Relaxed structures from a DFT study of these cases:
- MoO2Cl2 adsorbed on a full inhibitor layer of pyridine (bound by pyridine → C5H4N* + ½ H2; 4.6 per nm²) on bare Mo(110)
- the reaction MoO2Cl2 → MoOCl2* + O* at a full inhibitor layer of pyridine (bound by pyridine → C5H4N* + ½ H2; 4.6 per nm²) on bare Mo(110)
- the reaction MoO2Cl2 → MoO2Cl2* (between the inhibitors) at a full inhibitor layer of pyridine (bound by pyridine → C5H4N* + ½ H2; 4.6 per nm²) on bare Mo(110)
- the reaction MoO2Cl2 → MoO2Cl* + Cl* at a full inhibitor layer of pyridine (bound by pyridine → C5H4N* + ½ H2; 4.6 per nm²) on bare Mo(110)
- the reaction [C5H4N]* + MoO2Cl2 → Cl* + [C5H4N]MoO2Cl* at a full inhibitor layer of pyridine (bound by pyridine → C5H4N* + ½ H2; 4.6 per nm²) on bare Mo(110)
- MoO2Cl2 adsorbed on a full inhibitor layer of pyridine (bound by pyridine → C5H4N* + ½ H2; 4.6 per nm²), less one molecule per cell, on bare Mo(110)

They can include metastable forms and reference structures, such as a clean host or a free molecule. Learned potentials proposed many of the starting structures, and made any amorphous part.

A slab (C35Cl2H28Mo89N7O2), relaxed in r2SCAN+rVV10 with the first 44 atoms held:
163
Lattice="12.9631 0 0 -6.1003 11.8623 0 0 0 27.5" pbc="T T F"
Mo 6.482 0 6
Mo 9.15 0.539 6
Mo 11.819 1.078 6
Mo 1.525 1.618 6
Mo 4.194 2.157 6
Mo 6.863 2.696 6
Mo 9.532 3.235 6
Mo -0.762 3.774 6
Mo 1.906 4.314 6
Mo 4.575 4.853 6
Mo 7.244 5.392 6
Mo -3.05 5.931 6
Mo -0.381 6.47 6
Mo 2.288 7.01 6
Mo 4.957 7.549 6
Mo 7.625 8.088 6
Mo -2.669 8.627 6
Mo 0 9.166 6
Mo 2.669 9.706 6
Mo 5.338 10.245 6
Mo -4.957 10.784 6
Mo -2.288 11.323 6
Mo 0 0 8.223
Mo 2.669 0.539 8.223
Mo 5.338 1.078 8.223
Mo 8.007 1.618 8.223
Mo 10.676 2.157 8.223
Mo 0.381 2.696 8.223
Mo 3.05 3.235 8.223
Mo 5.719 3.774 8.223
Mo 8.388 4.314 8.223
Mo -1.906 4.853 8.223
Mo 0.763 5.392 8.223
Mo 3.431 5.931 8.223
Mo 6.1 6.47 8.223
Mo 8.769 7.01 8.223
Mo -1.525 7.549 8.223
Mo 1.144 8.088 8.223
Mo 3.813 8.627 8.223
Mo 6.482 9.166 8.223
Mo -3.813 9.706 8.223
Mo -1.144 10.245 8.223
Mo 1.525 10.784 8.223
Mo 4.194 11.323 8.223
Mo 6.467 0.018 10.441
Mo 1.541 1.608 10.435
Mo -0.757 3.777 10.426
Mo 7.618 8.103 10.428
Mo -2.637 8.629 10.444
Mo 2.684 9.684 10.41
Mo 5.294 10.245 10.415
Mo -2.281 11.303 10.439
Mo 9.131 0.526 10.471
Mo 11.812 1.075 10.465
Mo 4.187 2.175 10.468
Mo 6.891 2.713 10.483
Mo 9.542 3.241 10.499
Mo 1.915 4.318 10.514
Mo 4.596 4.836 10.499
Mo 7.259 5.389 10.465
Mo 9.888 5.942 10.453
Mo -0.374 6.469 10.477
Mo 2.292 7.002 10.46
Mo 4.955 7.528 10.454
Mo 0.038 9.187 10.473
Mo -4.981 10.765 10.452
Mo 2.61 0.507 12.547
Mo 5.408 1.051 12.576
Mo 10.677 2.143 12.608
Mo 0.305 2.67 12.638
Mo 6.147 6.512 12.636
Mo 8.786 7.041 12.557
Mo -1.482 7.587 12.592
Mo 1.136 8.116 12.614
Mo 3.888 8.632 12.607
Mo -1.255 10.263 12.648
Mo 4.155 11.333 12.61
Mo 6.825 11.823 12.567
Mo 7.95 1.648 12.668
Mo 3.1 3.07 12.728
Mo 5.679 3.81 12.688
Mo 8.418 4.37 12.747
Mo -1.806 4.842 12.656
Mo 0.765 5.382 12.658
Mo 6.511 9.159 12.664
Mo -3.763 9.738 12.693
Mo 1.555 10.816 12.697
Mo 3.383 5.97 12.751
C -2.553 6.351 14.139
C 1.037 1.085 14.176
C 4.202 4.356 14.22
C 3.194 10.093 14.235
C -1.2 3.239 14.274
N 1.996 9.298 14.286
N 2.167 1.903 14.376
N -0.311 4.352 14.364
N 9.168 5.724 14.354
N -0.751 11.53 14.355
C 0.62 11.85 14.353
Cl 8.208 2.945 14.738
C 2.963 4.943 14.716
C 4.343 6.943 14.68
C 7.256 9.2 14.723
N -4.349 9.399 14.744
C 5.616 6.179 14.762
H 4.411 8.005 14.901
C 3.106 6.318 15.017
H 2.134 4.367 15.11
N 5.343 4.794 15.084
H -0.914 7.379 15.072
H 6.432 11.708 15.145
C -1.898 6.953 15.247
C 0.427 0.489 15.314
H -2.576 11.622 15.332
H 10.631 1.823 15.433
H 6.37 6.634 15.412
H 2.303 6.9 15.449
C 11.28 2.69 15.495
H 0.464 8.556 15.484
C 1.438 9.026 15.523
C 3.774 10.449 15.492
H 4.682 11.04 15.467
C -1.517 11.789 15.463
C 7.277 0.37 15.606
C -0.002 4.841 15.613
H 0.631 5.718 15.623
C 8.669 5.711 15.628
H 8.342 0.532 15.658
C 2.599 2.093 15.666
H 7.762 5.147 15.748
H 3.493 2.676 15.765
H -2.592 9.613 15.793
C -3.661 9.494 15.889
H 5.572 8.842 16.029
C 6.63 9.044 15.972
C -2.438 6.94 16.503
C 5.121 0.326 16.649
C 0.865 0.725 16.585
C 6.517 0.509 16.733
C -1.344 3.198 16.718
C 9.296 6.281 16.696
C 2.052 9.31 16.702
C 3.274 10.027 16.691
C 1.971 1.578 16.761
C -0.465 4.297 16.772
Mo 5.373 4.6 17.067
C -4.27 9.418 17.128
C 7.331 9.155 17.164
H -1.915 7.394 17.337
H 0.369 0.268 17.433
H 4.473 0.515 17.494
H 11.225 2.758 17.626
O 4.193 3.483 17.578
H 1.583 9.015 17.631
H 3.78 10.267 17.619
H 6.978 0.787 17.673
H 2.365 1.825 17.737
H -0.158 4.731 17.715
O 5.055 6.141 17.706
H 8.84 6.199 17.673
Cl 7.332 3.815 17.999
H -3.676 9.513 18.028
H 6.811 9.027 18.108

A slab (C35Cl2H28Mo89N7O2), relaxed in r2SCAN+rVV10 with the first 44 atoms held:
163
Lattice="12.9631 0 0 -6.1003 11.8623 0 0 0 27.5" pbc="T T F"
Mo 6.482 0 6
Mo 9.15 0.539 6
Mo 11.819 1.078 6
Mo 1.525 1.618 6
Mo 4.194 2.157 6
Mo 6.863 2.696 6
Mo 9.532 3.235 6
Mo -0.762 3.774 6
Mo 1.906 4.314 6
Mo 4.575 4.853 6
Mo 7.244 5.392 6
Mo -3.05 5.931 6
Mo -0.381 6.47 6
Mo 2.288 7.01 6
Mo 4.957 7.549 6
Mo 7.625 8.088 6
Mo -2.669 8.627 6
Mo 0 9.166 6
Mo 2.669 9.706 6
Mo 5.338 10.245 6
Mo -4.957 10.784 6
Mo -2.288 11.323 6
Mo 0 0 8.223
Mo 2.669 0.539 8.223
Mo 5.338 1.078 8.223
Mo 8.007 1.618 8.223
Mo 10.676 2.157 8.223
Mo 0.381 2.696 8.223
Mo 3.05 3.235 8.223
Mo 5.719 3.774 8.223
Mo 8.388 4.314 8.223
Mo -1.906 4.853 8.223
Mo 0.763 5.392 8.223
Mo 3.431 5.931 8.223
Mo 6.1 6.47 8.223
Mo 8.769 7.01 8.223
Mo -1.525 7.549 8.223
Mo 1.144 8.088 8.223
Mo 3.813 8.627 8.223
Mo 6.482 9.166 8.223
Mo -3.813 9.706 8.223
Mo -1.144 10.245 8.223
Mo 1.525 10.784 8.223
Mo 4.194 11.323 8.223
Mo 6.463 0.013 10.433
Mo 1.546 1.614 10.447
Mo -0.759 3.777 10.409
Mo 9.891 5.952 10.444
Mo 7.617 8.102 10.438
Mo -2.638 8.633 10.448
Mo 2.685 9.679 10.405
Mo 5.298 10.241 10.421
Mo -2.284 11.302 10.441
Mo 9.138 0.516 10.455
Mo 11.815 1.078 10.465
Mo 4.182 2.18 10.476
Mo 6.891 2.694 10.464
Mo 9.538 3.24 10.486
Mo 1.906 4.318 10.521
Mo 4.588 4.839 10.488
Mo 7.25 5.377 10.484
Mo -0.376 6.469 10.474
Mo 2.288 7.002 10.457
Mo 4.958 7.524 10.457
Mo 0.032 9.182 10.476
Mo -4.982 10.769 10.461
Mo 2.598 0.521 12.564
Mo 5.379 1.018 12.561
Mo 7.966 1.649 12.646
Mo 10.654 2.134 12.601
Mo -1.829 4.841 12.627
Mo 8.784 7.049 12.568
Mo -1.488 7.587 12.601
Mo 1.133 8.103 12.608
Mo 3.875 8.639 12.608
Mo 4.159 11.333 12.605
Mo 6.824 11.833 12.577
Mo 0.281 2.685 12.651
Mo 5.688 3.754 12.707
Mo 8.393 4.414 12.705
Mo 0.759 5.377 12.658
Mo 3.401 5.958 12.737
Mo 6.126 6.531 12.671
Mo 6.504 9.167 12.67
Mo -3.761 9.744 12.702
Mo -1.25 10.253 12.663
Mo 1.558 10.815 12.669
Mo 3.122 3.089 12.751
C -2.553 6.285 14.143
C 1.028 1.216 14.191
C -1.345 3.278 14.25
C 3.158 10.113 14.227
C 6.771 0.017 14.32
C 4.323 4.421 14.283
N 1.973 9.302 14.273
N 2.254 1.889 14.392
N -0.314 4.26 14.355
N 9.144 5.711 14.366
N -0.686 11.506 14.367
Cl 7.542 3.137 14.588
C 4.26 7.012 14.64
C 3.005 4.915 14.691
C 7.251 9.296 14.717
C 5.577 6.329 14.838
N -4.349 9.435 14.756
H 4.259 8.08 14.861
C 3.047 6.312 14.962
H 2.208 4.296 15.088
H -0.858 7.225 15.076
H 12.391 0.162 15.172
C -1.871 6.871 15.246
C 0.382 0.655 15.327
N 5.3 4.985 15.255
H 10.205 2.096 15.363
H 2.2 6.851 15.366
H -2.472 11.518 15.413
C 7.352 0.459 15.543
H 8.405 0.696 15.544
C 11.021 2.808 15.456
H 6.259 6.856 15.509
H 0.435 8.553 15.459
C 1.404 9.033 15.507
C 3.716 10.496 15.486
H 4.611 11.106 15.465
C -1.418 11.726 15.505
C 0.03 4.69 15.623
C 8.632 5.748 15.634
C 2.727 2.017 15.672
H 0.741 5.502 15.665
H 3.657 2.552 15.766
H 7.69 5.246 15.761
H -2.598 9.547 15.83
C -3.674 9.487 15.912
H 5.529 9.014 15.984
C 6.596 9.171 15.953
C -2.419 6.9 16.5
C 0.888 0.791 16.591
C 5.245 0.299 16.668
C 6.627 0.576 16.696
C -1.531 3.219 16.691
C 9.285 6.307 16.696
C 2.004 9.333 16.688
C 3.212 10.072 16.683
C 2.074 1.527 16.765
C -0.505 4.186 16.767
C -4.305 9.427 17.141
Mo 5.241 4.812 17.204
C 7.283 9.237 17.156
H -1.875 7.334 17.332
H 0.363 0.372 17.44
H 4.621 0.45 17.539
H 7.102 0.905 17.612
H 10.956 2.844 17.589
O 3.986 3.74 17.637
H 1.529 9.04 17.616
H 3.704 10.329 17.613
H 2.491 1.728 17.743
H -0.158 4.569 17.718
H 8.821 6.264 17.671
O 4.987 6.369 17.84
Cl 7.19 3.924 18.079
H 6.745 9.125 18.092
H -3.719 9.477 18.05

A slab (C30Cl2H24Mo89N6O2), relaxed in r2SCAN+rVV10 with the first 44 atoms held:
153
Lattice="12.9631 0 0 -6.1003 11.8623 0 0 0 27.5" pbc="T T F"
Mo 6.482 0 6
Mo 9.15 0.539 6
Mo 11.819 1.078 6
Mo 1.525 1.618 6
Mo 4.194 2.157 6
Mo 6.863 2.696 6
Mo 9.532 3.235 6
Mo -0.762 3.774 6
Mo 1.906 4.314 6
Mo 4.575 4.853 6
Mo 7.244 5.392 6
Mo -3.05 5.931 6
Mo -0.381 6.47 6
Mo 2.288 7.01 6
Mo 4.957 7.549 6
Mo 7.625 8.088 6
Mo -2.669 8.627 6
Mo 0 9.166 6
Mo 2.669 9.706 6
Mo 5.338 10.245 6
Mo -4.957 10.784 6
Mo -2.288 11.323 6
Mo 0 0 8.223
Mo 2.669 0.539 8.223
Mo 5.338 1.078 8.223
Mo 8.007 1.618 8.223
Mo 10.676 2.157 8.223
Mo 0.381 2.696 8.223
Mo 3.05 3.235 8.223
Mo 5.719 3.774 8.223
Mo 8.388 4.314 8.223
Mo -1.906 4.853 8.223
Mo 0.763 5.392 8.223
Mo 3.431 5.931 8.223
Mo 6.1 6.47 8.223
Mo 8.769 7.01 8.223
Mo -1.525 7.549 8.223
Mo 1.144 8.088 8.223
Mo 3.813 8.627 8.223
Mo 6.482 9.166 8.223
Mo -3.813 9.706 8.223
Mo -1.144 10.245 8.223
Mo 1.525 10.784 8.223
Mo 4.194 11.323 8.223
Mo 6.444 0.017 10.418
Mo 4.169 2.171 10.445
Mo 6.878 2.686 10.441
Mo 4.972 7.529 10.44
Mo 7.609 8.104 10.446
Mo -2.646 8.614 10.45
Mo 9.144 0.529 10.484
Mo 11.808 1.091 10.458
Mo 1.538 1.599 10.451
Mo 9.542 3.25 10.48
Mo -0.753 3.761 10.454
Mo 1.898 4.316 10.467
Mo 4.576 4.85 10.45
Mo 7.249 5.388 10.471
Mo 9.902 5.948 10.452
Mo -0.383 6.47 10.496
Mo 2.273 7.024 10.458
Mo 0.012 9.184 10.493
Mo 2.671 9.689 10.458
Mo 5.338 10.254 10.474
Mo -4.953 10.782 10.452
Mo -2.291 11.312 10.472
Mo 2.648 0.548 12.618
Mo 5.317 1.069 12.585
Mo 8.01 1.628 12.621
Mo 10.7 2.156 12.638
Mo 0.389 2.698 12.598
Mo 3.091 3.211 12.622
Mo 5.743 3.774 12.612
Mo 8.376 4.296 12.627
Mo 3.411 5.876 12.592
Mo 6.065 6.489 12.614
Mo 8.762 7.011 12.603
Mo -1.536 7.561 12.641
Mo 3.804 8.667 12.575
Mo 6.494 9.156 12.627
Mo -3.805 9.709 12.611
Mo -1.112 10.218 12.639
Mo 6.831 11.848 12.629
Mo -1.888 4.851 12.671
Mo 0.783 5.414 12.656
Mo 1.166 7.999 12.71
Mo 1.539 10.835 12.675
Mo 4.231 11.338 12.651
C 6.858 0.585 14.233
C 4.112 4.344 14.237
C -2.642 6.384 14.234
C 2.805 10.074 14.234
C 7.523 10.319 14.232
C -1.187 3.276 14.256
N -0.119 4.216 14.303
N 5.088 5.379 14.273
N 9.222 5.483 14.286
N -4.355 11.238 14.274
N -0.122 11.329 14.278
N 2.474 8.698 14.375
C 3.473 10.72 15.321
H 3.617 11.795 15.266
H 6.258 6.647 15.448
H 3.103 0.437 15.453
C 7.222 1.173 15.486
H 7.857 2.054 15.456
H 10.469 2.072 15.476
C 11.29 2.784 15.505
H 2.91 3.045 15.471
C 3.658 3.833 15.494
H 7.858 4.45 15.473
C 0.384 4.6 15.531
C 8.692 5.144 15.513
H 1.191 5.323 15.495
C 5.524 5.849 15.5
C -2.152 6.892 15.471
H 2.676 6.969 15.52
H -1.291 7.553 15.452
C 2.929 8.023 15.479
H 6.226 9.1 15.451
C 7.07 9.785 15.478
H -1.14 9.943 15.467
C -0.507 10.823 15.509
C -3.814 11.586 15.5
C 3.865 10.023 16.437
C 3.607 8.638 16.501
C 6.809 0.66 16.681
C -1.15 3.18 16.702
C -0.092 4.119 16.711
C 4.115 4.312 16.687
C 5.077 5.352 16.683
C 9.17 5.64 16.687
C -2.707 6.547 16.672
C 7.644 10.127 16.668
C -4.253 11.062 16.674
C -0.117 11.371 16.687
O 0.2 8.142 16.958
H 3.926 8.044 17.346
H 4.356 10.527 17.261
H 7.108 1.121 17.615
H 11.423 2.786 17.633
H 3.734 3.925 17.623
H 0.357 4.463 17.633
H 8.71 5.331 17.617
H 5.452 5.769 17.608
H -2.307 6.947 17.595
H 7.284 9.702 17.598
H -0.434 10.91 17.613
H -3.776 11.364 17.597
O 2.065 6.323 18.102
Mo 1 7.627 18.37
Cl 1.947 9.405 19.481
Cl -0.584 6.979 19.897

A slab (C30Cl2H24Mo89N6O2, net moment 0.7 μB), relaxed in r2SCAN+rVV10 with the first 44 atoms held:
153
Lattice="12.9631 0 0 -6.1003 11.8623 0 0 0 27.5" pbc="T T F"
Mo 6.482 0 6
Mo 9.15 0.539 6
Mo 11.819 1.078 6
Mo 1.525 1.618 6
Mo 4.194 2.157 6
Mo 6.863 2.696 6
Mo 9.532 3.235 6
Mo -0.762 3.774 6
Mo 1.906 4.314 6
Mo 4.575 4.853 6
Mo 7.244 5.392 6
Mo -3.05 5.931 6
Mo -0.381 6.47 6
Mo 2.288 7.01 6
Mo 4.957 7.549 6
Mo 7.625 8.088 6
Mo -2.669 8.627 6
Mo 0 9.166 6
Mo 2.669 9.706 6
Mo 5.338 10.245 6
Mo -4.957 10.784 6
Mo -2.288 11.323 6
Mo 0 0 8.223
Mo 2.669 0.539 8.223
Mo 5.338 1.078 8.223
Mo 8.007 1.618 8.223
Mo 10.676 2.157 8.223
Mo 0.381 2.696 8.223
Mo 3.05 3.235 8.223
Mo 5.719 3.774 8.223
Mo 8.388 4.314 8.223
Mo -1.906 4.853 8.223
Mo 0.763 5.392 8.223
Mo 3.431 5.931 8.223
Mo 6.1 6.47 8.223
Mo 8.769 7.01 8.223
Mo -1.525 7.549 8.223
Mo 1.144 8.088 8.223
Mo 3.813 8.627 8.223
Mo 6.482 9.166 8.223
Mo -3.813 9.706 8.223
Mo -1.144 10.245 8.223
Mo 1.525 10.784 8.223
Mo 4.194 11.323 8.223
Mo 6.445 0.018 10.418
Mo 4.168 2.171 10.445
Mo 6.878 2.686 10.442
Mo 4.973 7.529 10.439
Mo 7.609 8.105 10.446
Mo 9.144 0.529 10.485
Mo 11.808 1.091 10.458
Mo 1.539 1.599 10.45
Mo 9.542 3.25 10.48
Mo -0.754 3.761 10.454
Mo 1.898 4.316 10.467
Mo 4.576 4.85 10.45
Mo 7.249 5.388 10.471
Mo 9.902 5.948 10.452
Mo -0.383 6.47 10.496
Mo 2.274 7.024 10.458
Mo -2.646 8.614 10.45
Mo 0.011 9.184 10.493
Mo 2.671 9.69 10.457
Mo 5.338 10.254 10.474
Mo -4.953 10.782 10.452
Mo -2.291 11.312 10.472
Mo 2.648 0.548 12.617
Mo 5.318 1.069 12.585
Mo 8.01 1.629 12.622
Mo 10.7 2.158 12.639
Mo 0.39 2.698 12.598
Mo 3.091 3.212 12.623
Mo 5.743 3.775 12.613
Mo 8.375 4.297 12.627
Mo 3.411 5.876 12.592
Mo 6.064 6.489 12.614
Mo 8.761 7.011 12.602
Mo -1.537 7.561 12.642
Mo 3.804 8.668 12.572
Mo 6.494 9.156 12.627
Mo -3.805 9.709 12.612
Mo -1.112 10.218 12.64
Mo 6.832 11.848 12.628
Mo -1.888 4.852 12.673
Mo 0.783 5.414 12.656
Mo 1.167 8 12.709
Mo 1.539 10.835 12.673
Mo 4.231 11.339 12.651
C 6.859 0.584 14.234
C 4.111 4.345 14.238
C -2.647 6.384 14.234
C 2.807 10.076 14.234
C 7.524 10.319 14.233
C -1.186 3.276 14.257
N -0.119 4.216 14.304
N 5.086 5.38 14.274
N 9.217 5.484 14.288
N -4.356 11.24 14.274
N -0.122 11.33 14.279
N 2.474 8.702 14.373
C 3.479 10.72 15.318
H 3.618 11.796 15.268
H 6.253 6.651 15.45
H 3.101 0.442 15.451
C 7.224 1.17 15.487
H 7.86 2.051 15.457
H 10.472 2.072 15.479
C 11.293 2.782 15.507
H 2.905 3.048 15.472
C 3.655 3.836 15.494
H 7.854 4.452 15.475
C 0.384 4.602 15.532
C 8.687 5.146 15.515
H 1.188 5.328 15.497
C 5.519 5.852 15.501
C -2.157 6.895 15.47
H 2.666 6.974 15.521
H -1.295 7.555 15.453
C 2.927 8.026 15.477
H 6.231 9.097 15.454
C 7.075 9.783 15.479
H -1.134 9.938 15.467
C -0.504 10.82 15.509
C -3.814 11.588 15.5
C 3.871 10.021 16.434
C 3.611 8.638 16.497
C 6.814 0.655 16.682
C -1.144 3.178 16.704
C -0.089 4.118 16.712
C 4.107 4.318 16.688
C 5.069 5.357 16.684
C 9.166 5.644 16.688
C -2.71 6.549 16.671
C 7.649 10.126 16.669
C -4.251 11.063 16.674
C -0.11 11.366 16.688
O 0.165 8.156 16.938
H 3.916 8.045 17.348
H 4.36 10.524 17.259
H 7.115 1.113 17.616
H 11.431 2.783 17.635
H 3.723 3.936 17.624
H 0.361 4.465 17.634
H 8.709 5.335 17.619
H 5.44 5.776 17.61
H -2.308 6.949 17.594
H 7.292 9.7 17.599
H -0.422 10.9 17.613
H -3.775 11.367 17.597
O 2.06 6.302 18.088
Mo 0.974 7.603 18.341
Cl 1.901 9.383 19.493
Cl -0.613 6.965 19.887
